Relaxed structures from a DFT study of the aqueous equilibrium [HfF4(OH)2]²⁻ + HF ⇌ [HfF5(OH)]²⁻ + H2O

They can include metastable forms and fragments. Learned potentials proposed many of the starting structures.

A dissolved species (5 F, 1 H, 1 Hf and 1 O atoms, charge -2, singlet), relaxed in B3LYP-D4 in a continuum of water:
8
pbc="F F F"
Hf 0.057 -0.257 0.186
F 1.408 0.299 1.601
F -1.469 0.224 1.454
F 1.581 -0.892 -1.012
F -0.015 -2.16 0.955
F -1.295 -0.813 -1.232
O 0.13 1.661 -0.595
H -0.397 1.938 -1.356

A dissolved species with 12 outer waters (5 F, 25 H, 1 Hf and 13 O atoms, charge -2, singlet), relaxed in B3LYP-D4 in a continuum of water:
44
pbc="F F F"
Hf 0.001 -0.673 -0.468
F 1.367 -0.013 0.878
F -1.474 0.055 0.79
F 1.441 -1.582 -1.567
F -0.17 -2.457 0.592
F -1.461 -1.352 -1.71
O 0.151 1.087 -1.503
H -0.277 1.261 -2.373
O -0.986 3.353 -0.431
H -0.516 2.538 -0.738
H -1.881 3.018 -0.215
O -1.25 1.769 -3.837
H -1.307 2.725 -3.611
H -2.068 1.37 -3.459
O -3.33 1.805 -0.074
H -2.755 1.128 0.349
H -4.101 1.896 0.505
O -1.254 4.422 -2.936
H -1.189 4.123 -1.992
H -2.115 4.862 -3.001
O -0.183 -2.259 3.356
H -0.248 -2.365 2.384
H -0.433 -1.32 3.505
O 3.682 -1.27 1.614
H 3.736 -1.904 0.86
H 2.89 -0.736 1.397
O 3.475 -3.098 -0.51
H 2.819 -2.555 -0.994
H 2.908 -3.695 0.034
O 1.676 -4.453 1.137
H 0.959 -3.833 0.889
H 2.004 -4.087 1.991
O 2.47 2.514 -1.52
H 1.628 1.99 -1.501
H 2.311 3.251 -0.913
O 2.483 -3.032 3.43
H 1.565 -2.679 3.509
H 2.952 -2.375 2.863
O -0.956 0.433 3.434
H -1.791 0.589 3.901
H -1.201 0.384 2.485
O -3.353 0.456 -2.548
H -2.75 -0.268 -2.279
H -3.469 0.975 -1.722

A dissolved species with 12 outer waters (5 F, 25 H, 1 Hf and 13 O atoms, charge -2, singlet), relaxed in B3LYP-D4 in a continuum of water:
44
pbc="F F F"
Hf 0.852 -0.71 -0.958
F 2.446 -0.767 0.304
F -0.279 -1.561 0.509
F 2.033 -0.053 -2.479
F 1.34 -2.646 -1.569
F -0.732 -0.841 -2.235
O 0.365 1.215 -0.424
H 0.015 1.861 -1.079
O -2.74 0.995 -2.391
H -2.071 0.278 -2.356
H -3.156 0.99 -1.495
O -0.839 2.955 -2.251
H -1.2 3.735 -1.803
H -1.605 2.33 -2.335
O 2.226 0.445 2.765
H 2.41 -0.09 1.964
H 2.099 1.35 2.387
O -0.345 -0.522 3.011
H 0.574 -0.152 3.031
H -0.366 -1.025 2.168
O -0.994 -2.038 5.209
H -1.705 -1.551 5.651
H -0.766 -1.487 4.422
O 0.669 -4.932 -0.237
H 0.936 -5.651 -0.828
H 0.911 -4.113 -0.721
O 1.773 -3.773 -3.985
H 1.63 -3.417 -3.079
H 2.547 -4.351 -3.904
O 2.435 -1.199 -4.945
H 2.238 -2.133 -4.716
H 2.308 -0.73 -4.095
O -0.517 3.871 2.582
H -0.907 4.625 2.115
H -0.977 3.074 2.215
O -1.496 1.544 1.524
H -1.225 0.861 2.18
H -0.83 1.424 0.793
O -3.795 0.983 0.175
H -4.413 1.711 0.338
H -2.995 1.194 0.723
O 1.78 2.784 1.352
H 1.054 3.275 1.796
H 1.313 2.24 0.668
